Relaxed structures from a DFT study of the aqueous cleavage of the Ge-N bond of Ge(OH)3-NHGeH3 (a cluster model of germanium oxynitride) by acid hydrolysis with H3O⁺; 3 further explicit waters

They can include metastable forms and fragments. Learned potentials proposed many of the starting structures.

The reactants' complex (2 Ge, 16 H, 1 N and 7 O atoms, charge +1, singlet), relaxed in B3LYP-D4 in a continuum of water:
26
pbc="F F F"
O 0.579 3.482 0.455
Ge 0.16 1.805 0.099
O -1.1 1.259 1.197
O -0.192 1.814 -1.621
N 1.697 0.691 0.414
Ge 2.392 0.499 2.25
O 0.681 -1.829 -0.388
O -1.686 -1.348 0.855
O -0.537 -0.698 -2.539
O -3.031 -1.255 -1.49
H 0.714 3.646 1.404
H -1.322 0.291 1.105
H -0.323 0.903 -2.003
H 2.46 1.022 -0.192
H 3.751 -0.166 2.041
H 2.459 1.931 2.78
H 1.349 -0.381 2.933
H -0.135 -1.84 0.17
H 1.097 -2.699 -0.294
H 0.001 -1.224 -1.897
H -2.137 -1.831 1.565
H -2.295 -1.361 0.069
H -0.219 -0.931 -3.425
H 1.451 -0.272 0.079
H -2.216 -1.034 -1.998
H -3.597 -0.472 -1.567

The products' complex (2 Ge, 16 H, 1 N and 7 O atoms, charge +1, singlet), relaxed in B3LYP-D4 in a continuum of water:
26
pbc="F F F"
O -2.801 -1.129 1.759
Ge -1.392 -1.372 0.707
O -0.081 -0.772 1.743
O -1.499 -0.522 -0.843
N 1.197 -0.344 -1.86
Ge 1.652 1.558 -1.943
O 2.347 -1.318 0.618
O -0.287 2.003 1.9
O -1.769 2.102 -0.403
O -1.153 -3.049 0.174
H -3.638 -1.357 1.323
H 0.815 -0.972 1.367
H -1.652 0.459 -0.712
H 0.187 -0.466 -1.64
H 0.663 2.133 -2.954
H 3.107 1.567 -2.409
H 1.446 2.034 -0.508
H 3.082 -0.783 0.956
H 1.724 -0.805 -1.093
H 2.631 -2.239 0.734
H -0.176 1.025 1.937
H -0.763 2.233 2.712
H -2.681 2.358 -0.199
H -1.282 2.161 0.458
H -1.077 -3.672 0.915
H 1.402 -0.831 -2.739

An intermediate (2 Ge, 16 H, 1 N and 7 O atoms, charge +1, singlet), relaxed in B3LYP-D4 in a continuum of water:
26
pbc="F F F"
O -0.658 0.718 0.671
Ge 0.802 -0.291 0.826
O 0.699 -2.071 0.646
O 2.381 0.49 1.158
N 0.472 -0.479 2.79
Ge -1.344 -0.843 3.396
O 1.155 2.338 -1.996
O -0.797 -1.094 -2.698
O 1.226 -0.167 -1.184
O -1.447 1.487 -1.893
H -0.901 0.989 -0.245
H 0.919 -2.373 -0.249
H 2.895 0.654 0.352
H 1.091 -1.218 3.143
H -1.945 -1.778 2.347
H -2.017 0.526 3.467
H -1.169 -1.505 4.766
H 1.499 2.507 -2.887
H 0.178 2.272 -2.1
H 0.79 0.382 3.251
H -0.599 -1.359 -3.611
H -1.303 -1.831 -2.32
H 0.521 -0.577 -1.757
H 1.309 0.784 -1.51
H -1.416 0.606 -2.326
H -2.341 1.833 -2.037

An intermediate (2 Ge, 16 H, 1 N and 7 O atoms, charge +1, singlet), relaxed in B3LYP-D4 in a continuum of water:
26
pbc="F F F"
O -1.484 -1.226 1.342
Ge 0.193 -0.477 0.987
O -0.611 1.044 0.397
O 0.855 -0.672 2.653
N 1.947 0.489 0.542
Ge 2.151 2.325 1.143
O -0.506 1.197 -2.331
O -0.969 -1.328 -2.287
O 0.571 -1.784 -0.245
O -3.04 -1.472 -0.824
H -1.411 -2.114 1.726
H -1.569 1.006 0.552
H 0.191 -1.063 3.243
H 2.072 0.486 -0.477
H 1.562 3.178 0.02
H 1.385 2.425 2.462
H 3.661 2.524 1.316
H 0.376 1.443 -2.651
H -2.539 -1.357 0.035
H 2.723 -0.069 0.916
H -0.779 -0.325 -2.421
H -0.305 -1.603 -1.565
H 1.504 -1.822 -0.511
H -0.467 1.279 -1.344
H -3.632 -0.706 -0.889
H -1.881 -1.376 -1.792
